Relaxed structures: Fm-3m Au(111) on Fm-3m SrS(100)

15 cells of Au(111) on 6 of SrS(100), with [10-1] along [011]; the film is strained by +1.5% and −2.3% in the plane and +0.5% along its normal. The learned potential PET-MAD placed the film on the substrate, for up to three pairs of terminations. DFT then relaxed up to 6 Å on each side of the interface, with the rest of the substrate held and the rest of the film rigid, and the same atoms of each slab alone.

The interface (Au75S36Sr36), relaxed in r2SCAN+rVV10:
147
Lattice="-8.5205 0 0 -4.2603 -12.7808 0 0 0 40.96" pbc="T T F"
S -12.777 -12.777 6.673
S -8.517 -12.777 6.673
Sr -10.647 -10.648 6.719
Sr -6.387 -10.648 6.719
S -8.517 -8.517 6.673
S -4.257 -8.517 6.673
Sr -10.647 -6.388 6.719
Sr -6.387 -6.388 6.719
S -8.517 -4.257 6.673
S -4.257 -4.257 6.673
Sr -6.387 -2.128 6.719
Sr -2.126 -2.128 6.719
Sr -12.776 -12.777 9.661
Sr -8.516 -12.777 9.661
S -10.648 -10.646 9.676
S -6.387 -10.646 9.676
Sr -8.516 -8.517 9.661
Sr -4.255 -8.517 9.661
S -10.648 -6.386 9.676
S -6.387 -6.386 9.676
Sr -8.516 -4.256 9.661
Sr -4.255 -4.256 9.661
S -6.387 -2.126 9.676
S -2.127 -2.126 9.676
Sr -10.651 -10.651 12.683
Sr -6.39 -10.651 12.683
S -8.52 -8.521 12.683
S -4.26 -8.521 12.683
Sr -6.39 -6.39 12.683
Sr -2.13 -6.39 12.683
S -8.521 -4.26 12.683
S -4.26 -4.26 12.683
Sr -6.39 -2.13 12.683
Sr -2.13 -2.13 12.683
S -4.26 0 12.683
S 0 0 12.683
S -10.651 -10.651 15.695
S -6.39 -10.651 15.695
Sr -8.52 -8.521 15.695
Sr -4.26 -8.521 15.695
S -6.39 -6.39 15.695
S -2.13 -6.39 15.695
Sr -8.521 -4.26 15.695
Sr -4.26 -4.26 15.695
S -6.39 -2.13 15.695
S -2.13 -2.13 15.695
Sr -4.26 0 15.695
Sr 0 0 15.695
Sr -10.65 -10.648 18.712
Sr -6.397 -10.648 18.712
S -8.525 -8.527 18.688
S -4.263 -8.534 18.702
Sr -6.393 -6.392 18.694
Sr -2.134 -6.391 18.694
S -4.264 -4.256 18.69
S -8.523 -4.25 18.704
Sr -6.39 -2.135 18.713
Sr -2.137 -2.134 18.713
S -4.265 -0.001 18.715
S -0.002 -0.001 18.743
S -6.394 -6.398 21.641
S -2.137 -6.393 21.642
S -10.631 -10.632 21.724
S -6.423 -10.631 21.718
Sr -8.525 -8.486 21.692
Sr -4.267 -8.505 21.715
Sr -8.528 -4.281 21.719
Sr -4.264 -4.297 21.698
S -6.373 -2.152 21.725
S -2.162 -2.148 21.719
Sr -4.262 -0.002 21.728
Sr -0.011 -0.002 21.769
Au -10.019 -10.211 24.391
Au -7.143 -10.212 24.419
Au -5.759 -2.505 24.398
Au -2.885 -2.513 24.428
Au -5.747 -7.617 24.602
Au -2.906 -7.627 24.623
Au -10.008 -5.099 24.614
Au -7.162 -5.099 24.633
Au -11.433 -12.755 24.712
Au -5.743 -12.751 24.701
Au -4.321 -10.193 24.674
Au -8.585 -7.645 24.728
Au -4.324 -5.068 24.736
Au -8.582 -2.548 24.681
Au -8.588 -12.742 24.784
Au -8.606 -9.384 26.93
Au -10.037 -11.853 27.047
Au -7.172 -11.854 27.049
Au -11.417 -9.312 26.998
Au -5.791 -9.308 26.989
Au -4.347 -6.771 27.044
Au -8.604 -4.22 27.02
Au -5.779 -4.176 27.005
Au -2.903 -4.181 27.008
Au -7.163 -1.659 27.033
Au -4.344 -1.711 26.971
Au -1.523 -1.658 27.029
Au -4.347 -11.861 27.058
Au -10.036 -6.762 27.053
Au -7.175 -6.763 27.056
Au -11.476 -10.976 29.382
Au -8.636 -10.976 29.382
Au -5.795 -10.976 29.382
Au -10.056 -8.419 29.382
Au -7.215 -8.419 29.382
Au -4.375 -8.419 29.382
Au -8.636 -5.863 29.382
Au -5.795 -5.863 29.382
Au -2.955 -5.863 29.382
Au -7.215 -3.307 29.382
Au -4.375 -3.307 29.382
Au -1.535 -3.307 29.382
Au -8.636 -0.751 29.382
Au -5.795 -0.751 29.382
Au -2.955 -0.751 29.382
Au -11.474 -12.674 31.767
Au -8.634 -12.674 31.767
Au -5.794 -12.674 31.767
Au -10.054 -10.118 31.767
Au -7.214 -10.118 31.767
Au -4.374 -10.118 31.767
Au -8.634 -7.561 31.767
Au -5.794 -7.561 31.767
Au -2.954 -7.561 31.767
Au -10.054 -5.005 31.767
Au -7.214 -5.005 31.767
Au -4.374 -5.005 31.767
Au -8.634 -2.449 31.767
Au -5.794 -2.449 31.767
Au -2.954 -2.449 31.767
Au -10.052 -11.81 34.211
Au -7.212 -11.81 34.211
Au -4.372 -11.81 34.211
Au -11.472 -9.254 34.211
Au -8.632 -9.254 34.211
Au -5.792 -9.254 34.211
Au -10.052 -6.698 34.211
Au -7.212 -6.698 34.211
Au -4.372 -6.698 34.211
Au -8.632 -4.142 34.211
Au -5.792 -4.142 34.211
Au -2.951 -4.142 34.211
Au -7.212 -1.585 34.211
Au -4.372 -1.585 34.211
Au -1.531 -1.585 34.211

The strained slab of Fm-3m Au(111) alone (Au75), relaxed in r2SCAN+rVV10:
75
Lattice="-8.5205 0 0 -4.2603 -12.7808 0 0 0 23.04" pbc="T T F"
Au -9.98 -10.227 6.781
Au -7.14 -10.227 6.781
Au -4.3 -10.227 6.781
Au -8.56 -7.671 6.781
Au -5.72 -7.67 6.781
Au -2.879 -7.671 6.781
Au -9.979 -5.114 6.781
Au -7.139 -5.114 6.78
Au -4.298 -5.114 6.781
Au -8.559 -2.558 6.78
Au -5.719 -2.558 6.78
Au -2.879 -2.558 6.781
Au -7.14 -0.002 6.78
Au -4.3 -0.002 6.781
Au -1.459 -0.002 6.781
Au -9.988 -11.889 9.169
Au -7.148 -11.89 9.169
Au -4.308 -11.889 9.169
Au -11.408 -9.333 9.169
Au -8.568 -9.333 9.169
Au -5.728 -9.333 9.169
Au -9.988 -6.777 9.169
Au -7.148 -6.777 9.169
Au -4.308 -6.777 9.169
Au -8.567 -4.22 9.169
Au -5.728 -4.221 9.169
Au -2.887 -4.221 9.169
Au -7.148 -1.664 9.169
Au -4.308 -1.665 9.169
Au -1.468 -1.665 9.169
Au -11.434 -10.995 11.525
Au -8.594 -10.995 11.525
Au -5.754 -10.995 11.525
Au -10.014 -8.439 11.525
Au -7.174 -8.439 11.525
Au -4.333 -8.439 11.525
Au -8.594 -5.883 11.525
Au -5.754 -5.883 11.525
Au -2.913 -5.883 11.525
Au -7.174 -3.327 11.525
Au -4.333 -3.327 11.525
Au -1.493 -3.327 11.525
Au -8.594 -0.771 11.525
Au -5.754 -0.771 11.525
Au -2.913 -0.771 11.525
Au -11.432 -12.694 13.91
Au -8.592 -12.694 13.91
Au -5.752 -12.694 13.91
Au -10.012 -10.138 13.91
Au -7.172 -10.138 13.91
Au -4.332 -10.138 13.91
Au -8.592 -7.581 13.91
Au -5.752 -7.581 13.91
Au -2.912 -7.581 13.91
Au -10.012 -5.025 13.91
Au -7.172 -5.025 13.91
Au -4.332 -5.025 13.91
Au -8.592 -2.469 13.91
Au -5.752 -2.469 13.91
Au -2.912 -2.469 13.91
Au -10.01 -11.83 16.355
Au -7.17 -11.83 16.355
Au -4.33 -11.83 16.355
Au -11.43 -9.274 16.355
Au -8.59 -9.274 16.355
Au -5.75 -9.274 16.355
Au -10.01 -6.718 16.355
Au -7.17 -6.718 16.355
Au -4.33 -6.718 16.355
Au -8.59 -4.161 16.355
Au -5.75 -4.161 16.355
Au -2.91 -4.161 16.355
Au -7.17 -1.605 16.355
Au -4.33 -1.605 16.355
Au -1.49 -1.605 16.355
